Relaxed crystal structures

Ti5O2 (C2/c), relaxed in r2SCAN:
{"group": "C2/c", "cell": {"a": 12.993, "b": 5.17, "c": 5.593, "beta": 105.36}, "sites": [["Ti", "4e", 0, 0.0963, 0.25], ["Ti", "8f", 0.1028, 0.4192, 0.9526], ["Ti", "8f", 0.1991, 0.0827, 0.6526], ["O", "8f", 0.1511, 0.2477, 0.3003]]}
